Relaxed structures: Fm-3m PbTe(100) on Fm-3m NaF(100)

5 cells of PbTe(100) on 10 of NaF(100), with [031] along [01-2]; the film is strained by −1.2% and −1.2% in the plane and +0.3% along its normal. The learned potential PET-MAD placed the film on the substrate, for up to three pairs of terminations. DFT then relaxed up to 6 Å on each side of the interface, with the rest of the substrate held and the rest of the film rigid, and the same atoms of each slab alone.

The interface (80 F, 80 Na, 35 Pb and 35 Te atoms), relaxed in r2SCAN+rVV10:
230
Lattice="3.2144 9.6432 0 -9.6432 3.2144 0 0 0 51.84" pbc="T T F"
Na -1.607 1.605 6.596
F -9.641 3.213 6.56
F -6.427 3.213 6.56
F -3.212 3.213 6.56
F 0.002 3.213 6.56
Na -8.035 4.819 6.596
Na -4.821 4.819 6.596
Na -1.607 4.819 6.596
F -6.427 6.427 6.56
F -3.212 6.427 6.56
F 0.002 6.427 6.56
Na -8.035 8.033 6.596
Na -4.821 8.033 6.596
Na -1.607 8.033 6.596
Na 1.608 8.033 6.596
F -6.427 9.641 6.56
F -3.212 9.641 6.56
F 0.002 9.641 6.56
Na -4.821 11.248 6.596
Na -1.607 11.248 6.596
F -4.814 1.611 8.876
F -1.6 1.611 8.876
Na -9.637 3.217 8.87
Na -6.423 3.217 8.87
Na -3.209 3.217 8.87
Na 0.006 3.217 8.87
F -8.028 4.825 8.876
F -4.814 4.825 8.876
F -1.6 4.825 8.876
Na -6.423 6.432 8.87
Na -3.209 6.432 8.87
Na 0.006 6.432 8.87
F -8.028 8.04 8.876
F -4.814 8.04 8.876
F -1.6 8.04 8.876
F 1.615 8.04 8.876
Na -6.423 9.646 8.87
Na -3.209 9.646 8.87
Na 0.006 9.646 8.87
F -4.814 11.254 8.876
F 0 0 11.165
Na -4.822 1.607 11.165
Na -1.607 1.607 11.165
F -6.429 3.214 11.165
F -3.214 3.214 11.165
F 0 3.214 11.165
Na -8.036 4.822 11.165
Na -4.822 4.822 11.165
Na -1.607 4.822 11.165
Na 1.607 4.822 11.165
F -6.429 6.429 11.165
F -3.214 6.429 11.165
F 0 6.429 11.165
Na -4.822 8.036 11.165
Na -1.607 8.036 11.165
Na 1.607 8.036 11.165
F -6.429 9.643 11.165
F -3.214 9.643 11.165
F 0 9.643 11.165
Na -4.822 11.25 11.165
Na 0 0 13.438
F -4.822 1.607 13.438
F -1.607 1.607 13.438
Na -6.429 3.214 13.438
Na -3.214 3.214 13.438
Na 0 3.214 13.438
F -8.036 4.822 13.438
F -4.822 4.822 13.438
F -1.607 4.822 13.438
F 1.607 4.822 13.438
Na -6.429 6.429 13.438
Na -3.214 6.429 13.438
Na 0 6.429 13.438
F -4.822 8.036 13.438
F -1.607 8.036 13.438
F 1.607 8.036 13.438
Na -6.429 9.643 13.438
Na -3.214 9.643 13.438
Na 0 9.643 13.438
F -4.822 11.25 13.438
F 0 0 15.71
Na -4.822 1.607 15.71
Na -1.607 1.607 15.71
F -6.429 3.214 15.71
F -3.214 3.214 15.71
F 0 3.214 15.71
Na -8.036 4.822 15.71
Na -4.822 4.822 15.71
Na -1.607 4.822 15.71
Na 1.607 4.822 15.71
F -6.429 6.429 15.71
F -3.214 6.429 15.71
F 0 6.429 15.71
Na -4.822 8.036 15.71
Na -1.607 8.036 15.71
Na 1.607 8.036 15.71
F -6.429 9.643 15.71
F -3.214 9.643 15.71
F 0 9.643 15.71
Na -4.822 11.25 15.71
Na -0.005 0.008 17.996
F -4.812 1.615 18.007
F -1.61 1.615 18.023
Na -6.423 3.221 17.999
Na -3.211 3.217 18.027
Na -0.005 3.213 18.023
F -8.04 4.826 18.006
F -4.813 4.82 18.013
F -1.606 4.817 18.025
F 1.598 4.816 17.997
Na -6.43 6.424 17.995
Na -3.21 6.424 18.006
Na -0.002 6.426 18.005
F -4.818 8.031 17.973
F -1.602 8.034 17.999
F 1.601 8.041 17.99
Na -6.433 9.643 17.97
Na -3.207 9.645 17.978
Na 0 9.648 18.009
F -4.82 11.259 17.97
Na -4.827 8.033 20.227
F -3.206 9.638 20.229
F -6.435 9.651 20.209
Na -4.815 11.256 20.219
F 0.001 0.02 20.282
Na -1.601 1.604 20.344
F -6.414 3.216 20.282
Na -8.03 4.826 20.304
Na -4.828 4.821 20.325
Na -1.609 4.832 20.343
Na 1.603 4.828 20.283
F -6.437 6.428 20.272
F -3.213 6.411 20.307
F -0.012 6.426 20.307
Na -1.607 8.037 20.288
Na 1.607 8.042 20.267
F 0.011 9.656 20.317
Na -1.604 11.246 20.309
F -3.193 3.216 20.383
F -0.022 3.223 20.362
F -4.865 8.061 22.447
F -4.796 11.218 22.433
F 1.657 8.052 22.518
Na -3.249 9.612 22.486
Na -6.408 9.672 22.451
Na -6.436 3.172 22.583
F -8.004 4.821 22.588
F -4.867 4.824 22.638
F 1.622 4.886 22.552
Na -6.446 6.47 22.566
Na -3.285 6.47 22.607
Na 0.025 6.487 22.618
F -1.642 8.031 22.554
Na 0.001 9.602 22.633
F -1.626 11.191 22.608
Na -6.356 12.821 22.57
Na -3.246 3.197 22.689
Na 0.045 3.238 22.672
F -1.557 1.571 22.825
F -1.626 4.877 22.864
Te -4.967 11.936 25.744
Pb -1.141 1.042 25.789
Te -3.686 2.928 25.834
Te 0.837 3.563 25.804
Pb -1.734 5.44 25.766
Te -4.306 7.422 25.756
Te 0.18 8.065 25.759
Pb -6.234 4.854 25.884
Pb -6.901 9.349 25.913
Pb -2.373 10.004 25.898
Te -1.11 0.995 28.945
Pb 0.806 3.557 28.945
Te -1.738 5.496 28.946
Pb -4.295 7.411 28.896
Pb 0.177 8.067 28.908
Pb -4.973 11.943 28.885
Pb -3.657 2.937 28.971
Te -6.244 4.857 28.972
Te -6.887 9.35 28.97
Te -2.39 10.004 28.971
Pb -1.101 0.998 32.259
Te -3.673 2.926 32.259
Te 0.828 3.569 32.259
Pb -6.244 4.855 32.259
Pb -1.744 5.498 32.259
Te -4.316 7.426 32.259
Te 0.185 8.069 32.259
Pb -6.887 9.355 32.259
Pb -2.387 9.998 32.259
Te -4.958 11.927 32.259
Te -1.101 0.998 35.524
Pb -3.673 2.926 35.524
Pb 0.828 3.569 35.524
Te -6.244 4.855 35.524
Te -1.744 5.498 35.524
Pb -4.316 7.426 35.524
Pb 0.185 8.069 35.524
Te -6.887 9.355 35.524
Te -2.387 9.998 35.524
Pb -4.958 11.927 35.524
Pb -1.101 0.998 38.788
Te -3.673 2.926 38.788
Te 0.828 3.569 38.788
Pb -6.244 4.855 38.788
Pb -1.744 5.498 38.788
Te -4.316 7.426 38.788
Te 0.185 8.069 38.788
Pb -6.887 9.355 38.788
Pb -2.387 9.998 38.788
Te -4.958 11.927 38.788
Te -1.101 0.994 42.07
Te -6.244 4.851 42.07
Te -1.744 5.494 42.07
Te -6.887 9.351 42.07
Te -2.387 9.994 42.07
Pb -3.671 2.925 42.178
Pb 0.83 3.568 42.178
Pb -4.314 7.425 42.178
Pb 0.187 8.068 42.178
Pb -4.956 11.925 42.178
Pb -1.103 1.003 45.151
Pb -6.246 4.861 45.151
Pb -1.746 5.503 45.151
Pb -6.889 9.361 45.151
Pb -2.389 10.004 45.151
Te -3.676 2.928 45.312
Te 0.824 3.571 45.312
Te -4.319 7.428 45.312
Te 0.181 8.071 45.312
Te -4.962 11.928 45.312

The strained slab of Fm-3m PbTe(100) alone (35 Pb and 35 Te atoms), relaxed in r2SCAN+rVV10:
70
Lattice="3.2144 9.6432 0 -9.6432 3.2144 0 0 0 33.6" pbc="T T F"
Te -3.68 2.929 7.013
Te 0.82 3.572 7.013
Te -4.323 7.429 7.013
Te 0.177 8.072 7.013
Te -4.966 11.929 7.013
Pb -1.109 1.002 7.174
Pb -6.252 4.86 7.174
Pb -1.752 5.503 7.174
Pb -6.895 9.36 7.174
Pb -2.394 10.003 7.174
Pb -3.676 2.927 10.15
Pb 0.824 3.57 10.15
Pb -4.319 7.427 10.15
Pb 0.181 8.07 10.15
Pb -4.962 11.928 10.15
Te -1.106 0.997 10.255
Te -6.249 4.854 10.255
Te -1.749 5.497 10.255
Te -6.892 9.354 10.255
Te -2.392 9.997 10.255
Pb -1.106 0.999 13.535
Te -3.678 2.928 13.535
Te 0.822 3.571 13.535
Pb -6.249 4.856 13.535
Pb -1.749 5.499 13.535
Te -4.321 7.428 13.535
Te 0.179 8.071 13.535
Pb -6.892 9.357 13.535
Pb -2.392 9.999 13.535
Te -4.963 11.928 13.535
Te -1.106 0.999 16.799
Pb -3.678 2.928 16.799
Pb 0.822 3.571 16.799
Te -6.249 4.856 16.799
Te -1.749 5.499 16.799
Pb -4.321 7.428 16.799
Pb 0.179 8.071 16.799
Te -6.892 9.357 16.799
Te -2.392 9.999 16.799
Pb -4.963 11.928 16.799
Pb -1.106 0.999 20.063
Te -3.678 2.928 20.063
Te 0.822 3.571 20.063
Pb -6.249 4.856 20.063
Pb -1.749 5.499 20.063
Te -4.321 7.428 20.063
Te 0.179 8.071 20.063
Pb -6.892 9.357 20.063
Pb -2.392 9.999 20.063
Te -4.963 11.928 20.063
Te -1.106 0.995 23.346
Te -6.249 4.853 23.346
Te -1.749 5.495 23.346
Te -6.892 9.353 23.346
Te -2.392 9.996 23.346
Pb -3.676 2.927 23.453
Pb 0.824 3.569 23.453
Pb -4.319 7.427 23.453
Pb 0.182 8.07 23.453
Pb -4.962 11.927 23.453
Pb -1.109 1.005 26.426
Pb -6.252 4.862 26.426
Pb -1.751 5.505 26.426
Pb -6.894 9.362 26.426
Pb -2.394 10.005 26.426
Te -3.681 2.929 26.587
Te 0.819 3.572 26.587
Te -4.324 7.429 26.587
Te 0.176 8.072 26.587
Te -4.967 11.93 26.587
